Relaxed structures: P212121 BaSiO3(001) on P-3m1 CaMg2Bi2(0001)

3 cells of BaSiO3(001) on 4 of CaMg2Bi2(0001), with [100] along [11-20]; the film is strained by +3.6% and −2.0% in the plane and −0.3% along its normal. The learned potential PET-MAD placed the film on the substrate, for up to three pairs of terminations. DFT then relaxed up to 6 Å on each side of the interface, with the rest of the substrate held and the rest of the film rigid, and the same atoms of each slab alone.

The interface (18 Ba, 24 Bi, 12 Ca, 24 Mg, 54 O and 18 Si atoms), relaxed in r2SCAN+rVV10:
150
Lattice="4.7341 0 0 0 16.3994 0 0 0 53.76" pbc="T T F"
Mg 2.366 1.37 7.16
Mg 4.733 5.47 7.16
Mg 2.366 9.57 7.16
Mg 4.733 13.67 7.16
Bi 0.001 2.736 7.779
Bi 2.368 6.836 7.779
Bi 0.001 10.936 7.779
Bi 2.368 15.035 7.779
Ca 0.005 0.002 9.748
Ca 2.372 4.101 9.748
Ca 0.005 8.201 9.748
Ca 2.372 12.301 9.748
Bi 2.367 1.367 11.607
Bi 0 5.466 11.607
Bi 2.367 9.566 11.607
Bi 0 13.666 11.607
Mg 0 2.733 12.601
Mg 2.367 6.833 12.601
Mg 0 10.933 12.601
Mg 2.367 15.033 12.601
Mg 2.367 1.367 14.57
Mg 0 5.466 14.57
Mg 2.367 9.566 14.57
Mg 0 13.666 14.57
Bi 0 2.733 15.563
Bi 2.367 6.833 15.563
Bi 0 10.933 15.563
Bi 2.367 15.033 15.563
Ca 0 0 17.41
Ca 2.367 4.1 17.41
Ca 0 8.2 17.41
Ca 2.367 12.3 17.41
Bi 2.367 1.367 19.258
Bi 0 5.466 19.258
Bi 2.367 9.566 19.258
Bi 0 13.666 19.258
Mg 0 2.733 20.251
Mg 2.367 6.833 20.251
Mg 0 10.933 20.251
Mg 2.367 15.033 20.251
Mg 2.367 1.367 22.22
Mg 0 5.466 22.22
Mg 2.367 9.566 22.22
Mg 0 13.666 22.22
Bi 2.371 6.802 23.199
Bi 0.004 10.907 23.249
Bi 2.344 15.077 23.178
Bi 0.009 2.748 23.252
Ca 2.397 12.465 24.897
Ca 0.008 7.98 25.015
Ca 4.575 0.057 25.152
Ca 2.433 4.076 25.238
Mg 4.579 10.984 26.831
Bi 2.205 9.567 26.872
Bi 0.286 13.711 26.898
Bi 2.03 1.214 27.147
Bi 0.331 5.481 27.221
Mg 2.717 14.758 28.098
Mg 4.147 2.847 28.155
Mg 3.357 7.455 28.229
O 3.023 14.027 29.916
O 3.733 2.64 30.083
O 3.5 7.892 30.125
Ba 1.344 11.76 30.205
Ba 1.281 0.88 30.575
Ba 1.216 6.167 30.66
O 3.589 10.588 30.913
Si 3.831 9.031 31.209
Si 3.662 14.66 31.234
O 3.558 5.094 31.342
O 3.583 16.261 31.33
Si 3.905 3.534 31.391
O 0.525 14.268 31.497
O 0.713 8.883 31.614
O 0.797 3.417 31.778
O 2.921 14.023 32.581
O 3.14 2.895 32.726
O 3.075 8.65 32.655
Si 1.297 13.834 32.925
Si 1.456 8.503 33.061
O 1.096 12.258 33.099
Si 1.537 2.973 33.208
O 1.196 6.948 33.359
O 1.138 1.476 33.595
Ba 3.547 11.192 33.878
Ba 3.567 0.174 34.021
Ba 3.619 5.716 34.016
O 1.13 9.525 34.243
O 0.944 14.793 34.156
O 1.326 4.11 34.308
O 3.438 1.398 36.296
O 3.438 6.865 36.296
O 3.438 12.331 36.296
Ba 1.011 3.07 36.651
Ba 1.011 8.536 36.651
Ba 1.011 14.003 36.651
O 3.458 4.309 37.228
O 3.458 9.776 37.228
O 3.458 15.242 37.228
Si 3.136 0.385 37.49
Si 3.136 5.851 37.49
Si 3.136 11.317 37.49
O 1.505 0.455 37.87
O 1.505 5.922 37.87
O 1.505 11.388 37.87
O 3.872 0.85 38.916
O 3.872 6.317 38.916
O 3.872 11.783 38.916
Si 0.77 0.923 39.297
Si 0.77 6.389 39.297
Si 0.77 11.856 39.297
O 1.091 2.464 39.556
O 1.091 7.931 39.556
O 1.091 13.397 39.556
Ba 3.378 3.705 40.135
Ba 3.378 9.171 40.135
Ba 3.378 14.638 40.135
O 1.071 5.377 40.491
O 1.071 10.844 40.491
O 1.071 16.31 40.491
O 3.46 2.671 42.495
O 3.46 8.138 42.495
O 3.46 13.604 42.495
Ba 1.205 0.969 42.877
Ba 1.205 6.435 42.877
Ba 1.205 11.902 42.877
O 3.502 5.216 43.549
O 3.502 10.683 43.549
O 3.502 16.149 43.549
Si 3.798 3.643 43.715
Si 3.798 9.11 43.715
Si 3.798 14.576 43.715
O 0.695 3.518 44.043
O 0.695 8.984 44.043
O 0.695 14.451 44.043
O 3.061 3.154 45.13
O 3.061 8.621 45.13
O 3.061 14.087 45.13
Si 1.414 3.127 45.525
Si 1.414 8.593 45.525
Si 1.414 14.06 45.525
O 1.104 1.577 45.779
O 1.104 7.043 45.779
O 1.104 12.509 45.779
Ba 3.57 0.293 46.287
Ba 3.57 5.76 46.287
Ba 3.57 11.226 46.287
O 1.123 4.253 46.596
O 1.123 9.72 46.596
O 1.123 15.186 46.596

The strained slab of P212121 BaSiO3(001) alone (18 Ba, 54 O and 18 Si atoms), relaxed in r2SCAN+rVV10:
90
Lattice="4.7341 0 0 0 16.3994 0 0 0 30.24" pbc="T T F"
O 3.484 2.549 6.908
O 3.485 8.013 6.908
O 3.485 13.483 6.907
Ba 1.194 1.012 7.248
Ba 1.193 6.478 7.247
Ba 1.193 11.945 7.245
O 3.473 5.215 7.758
O 3.472 10.682 7.752
O 3.473 16.15 7.758
Si 3.778 3.66 7.995
Si 3.778 9.128 7.992
Si 3.778 14.594 7.994
O 0.694 3.621 8.385
O 0.693 9.091 8.384
O 0.693 14.555 8.384
O 3.063 3.26 9.471
O 3.062 8.731 9.47
O 3.063 14.193 9.47
Si 1.43 3.135 9.802
Si 1.429 8.603 9.8
Si 1.43 14.068 9.8
O 1.134 1.562 9.972
O 1.135 7.03 9.967
O 1.134 12.494 9.967
Ba 3.572 0.334 10.647
Ba 3.572 5.802 10.646
Ba 3.573 11.268 10.646
O 1.095 4.119 11.015
O 1.093 9.584 11.015
O 1.094 15.049 11.014
O 3.433 1.405 13.024
O 3.433 6.872 13.024
O 3.433 12.338 13.024
Ba 1.006 3.077 13.379
Ba 1.006 8.543 13.379
Ba 1.006 14.009 13.379
O 3.453 4.316 13.956
O 3.453 9.783 13.956
O 3.453 15.249 13.956
Si 3.132 0.391 14.218
Si 3.132 5.858 14.218
Si 3.132 11.324 14.218
O 1.5 0.462 14.598
O 1.5 5.928 14.598
O 1.5 11.395 14.598
O 3.868 0.857 15.644
O 3.868 6.324 15.644
O 3.868 11.79 15.644
Si 0.765 0.93 16.025
Si 0.765 6.396 16.025
Si 0.765 11.863 16.025
O 1.086 2.471 16.284
O 1.086 7.938 16.284
O 1.086 13.404 16.284
Ba 3.373 3.712 16.863
Ba 3.373 9.178 16.863
Ba 3.373 14.645 16.863
O 1.067 5.384 17.219
O 1.067 10.851 17.219
O 1.067 16.317 17.219
O 3.455 2.678 19.223
O 3.455 8.145 19.223
O 3.455 13.611 19.223
Ba 1.2 0.976 19.605
Ba 1.2 6.442 19.605
Ba 1.2 11.909 19.605
O 3.498 5.223 20.277
O 3.498 10.69 20.277
O 3.498 16.156 20.277
Si 3.793 3.65 20.443
Si 3.793 9.117 20.443
Si 3.793 14.583 20.443
O 0.691 3.525 20.771
O 0.691 8.991 20.771
O 0.691 14.458 20.771
O 3.057 3.161 21.858
O 3.057 8.628 21.858
O 3.057 14.094 21.858
Si 1.409 3.134 22.253
Si 1.409 8.6 22.253
Si 1.409 14.067 22.253
O 1.099 1.583 22.507
O 1.099 7.05 22.507
O 1.099 12.516 22.507
Ba 3.566 0.3 23.015
Ba 3.566 5.766 23.015
Ba 3.566 11.233 23.015
O 1.118 4.26 23.324
O 1.118 9.727 23.324
O 1.118 15.193 23.324
